Relaxed structures from a DFT study of a free-standing (111) film of 5 cation layers cut from polar orthorhombic (Pca21) ZrO2; polar axis c, with 1 × (3 O replaced by 2 N) on each face per 46 Å² cell

They can include metastable forms, forms that only their symmetry keeps from distorting, and reference structures, such as a clean host or a free molecule. Many lattices were held, and may come from another functional. Learned potentials proposed many of the starting structures, and made any amorphous part.

A film (4 N, 34 O and 20 Zr atoms), relaxed in r2SCAN+rVV10:
58
Lattice="7.1749 0 0 3.5716 6.3778 0 0 0 27.6" pbc="T T F"
N 5.195 5.763 6.977
O 8.748 4.93 7.153
O 3.285 2.481 7.331
O 7.039 2.568 7.26
Zr 1.525 1.319 7.77
Zr 6.855 4.729 7.793
Zr 3.49 4.776 7.814
Zr 5.184 1.704 8.058
N 6.811 0.321 8.643
O 5.171 3.691 8.599
O 3.558 0.266 8.71
O 1.646 1.807 9.813
O 7.088 4.381 10.033
O 5.125 1.72 10.097
O 3.285 4.405 10.089
Zr 6.93 0.401 10.663
Zr 3.41 0.453 10.767
Zr 5.212 3.681 10.798
Zr 8.77 3.566 10.958
O 5.179 5.882 11.208
O 8.736 5.888 11.433
O 7.016 2.317 11.686
O 3.292 2.302 11.765
O 5.199 3.805 12.857
O 8.715 3.779 12.978
O 3.351 0.128 13.216
O 7.002 0.149 13.2
Zr 6.96 2.462 13.736
Zr 3.358 2.429 13.832
Zr 5.152 5.645 13.822
Zr 8.767 5.714 13.801
O 5.186 1.602 14.329
O 1.552 1.625 14.452
O 3.391 4.357 14.622
O 6.906 4.304 14.734
O 5.092 5.82 15.866
O 8.79 5.81 15.876
O 3.382 2.242 16.162
O 6.964 2.245 16.407
Zr 3.379 4.566 16.65
Zr 1.612 1.318 16.828
Zr 6.98 4.45 16.784
Zr 5.136 1.332 16.946
O 3.339 0.034 17.502
O 5.064 3.731 17.528
O 8.873 3.736 17.542
O 10.581 6.32 17.783
O 1.755 1.486 18.887
N 5.016 1.428 18.961
O 6.967 4.437 18.993
Zr 3.395 0.043 19.539
Zr 6.909 0.436 19.831
Zr 5.286 3.357 19.782
Zr 8.649 3.399 19.801
O 5.07 5.646 20.262
O 8.824 5.56 20.34
O 3.369 3.202 20.438
N 6.997 2.369 20.623

A film (4 N, 34 O and 20 Zr atoms), relaxed in r2SCAN+rVV10:
58
Lattice="7.1749 0 0 3.5716 6.3778 0 0 0 27.7" pbc="T T F"
N 5.197 5.83 7.003
O 8.782 4.998 7.149
O 7.059 2.628 7.28
O 3.303 2.568 7.381
Zr 1.531 1.387 7.796
Zr 6.889 4.8 7.78
Zr 3.508 4.841 7.861
Zr 5.189 1.776 8.101
O 5.227 3.773 8.626
O 3.583 0.329 8.702
N 6.808 0.385 8.699
O 1.67 1.84 9.828
O 7.189 4.478 10.032
O 5.047 1.822 10.136
O 3.33 4.436 10.166
Zr 6.999 0.445 10.719
Zr 3.451 0.497 10.762
Zr 5.358 3.767 10.795
Zr 8.822 3.591 11.018
O 5.252 5.898 11.234
O 8.788 6.023 11.511
O 7.012 2.37 11.647
O 3.09 2.223 11.91
O 5.14 3.736 12.846
O 8.467 3.946 12.991
O 7.145 0.223 13.209
O 3.38 0.108 13.455
Zr 7.019 2.5 13.748
Zr 8.92 5.788 13.833
Zr 3.478 2.361 13.924
Zr 5.207 5.544 13.91
O 5.296 1.537 14.394
O 1.581 1.872 14.617
O 3.349 4.345 14.581
O 6.553 4.147 14.939
O 8.737 5.677 15.923
O 4.835 5.972 15.881
O 3.532 2.228 16.187
O 6.981 2.16 16.683
Zr 3.427 4.522 16.659
Zr 1.732 1.383 16.863
Zr 7.085 4.361 16.958
Zr 5.201 1.197 17.058
O 3.287 0.014 17.517
O 8.971 3.586 17.582
O 5.04 3.772 17.641
O 10.366 6.107 17.97
O 1.687 1.413 18.978
N 4.999 1.394 19.062
N 7.022 4.381 19.085
Zr 6.927 6.327 19.61
Zr 8.641 3.331 19.819
Zr 5.271 3.362 19.761
Zr 6.842 0.29 19.92
O 3.368 3.327 20.421
O 5.04 5.62 20.387
O 8.82 5.557 20.539
O 6.991 2.279 20.697

A film (4 N, 34 O and 20 Zr atoms), relaxed in r2SCAN+rVV10:
58
Lattice="7.1749 0 0 3.5716 6.3778 0 0 0 27.6" pbc="T T F"
N 5.194 5.753 6.994
O 8.748 4.924 7.169
O 7.039 2.558 7.274
O 3.282 2.475 7.351
Zr 1.523 1.308 7.787
Zr 6.855 4.72 7.807
Zr 3.49 4.765 7.833
Zr 5.186 1.694 8.075
O 5.174 3.681 8.617
O 3.556 0.26 8.725
N 6.812 0.312 8.661
O 1.631 1.796 9.832
O 7.095 4.376 10.045
O 5.132 1.71 10.113
O 3.287 4.396 10.102
Zr 6.942 0.404 10.682
Zr 3.417 0.439 10.782
Zr 5.219 3.672 10.815
Zr 8.774 3.557 10.966
O 5.188 5.871 11.219
O 8.742 5.881 11.453
O 7.007 2.326 11.71
O 3.293 2.29 11.766
O 5.17 3.798 12.876
O 8.733 3.771 12.989
O 3.363 0.134 13.23
O 7.01 0.144 13.209
Zr 3.371 2.438 13.83
Zr 6.973 2.477 13.77
Zr 8.78 5.703 13.794
Zr 5.165 5.644 13.854
O 5.198 1.606 14.382
O 1.562 1.622 14.453
O 3.39 4.366 14.636
O 6.898 4.311 14.738
O 5.086 5.831 15.906
O 8.804 5.821 15.877
O 3.397 2.236 16.123
O 6.959 2.216 16.394
Zr 3.373 4.57 16.661
Zr 1.638 1.359 16.835
Zr 5.14 1.328 16.85
Zr 6.959 4.485 16.858
O 3.378 0.109 17.488
O 5.034 3.677 17.508
O 8.882 3.661 17.483
O 10.511 6.29 17.837
O 1.724 1.451 18.901
O 5.02 1.453 18.906
N 6.965 4.457 18.98
Zr 6.953 6.363 19.561
Zr 5.316 3.403 19.761
Zr 8.601 3.395 19.764
Zr 6.965 0.384 19.873
O 3.372 3.285 20.32
O 5.079 5.652 20.364
O 8.827 5.658 20.377
N 6.961 2.33 20.606
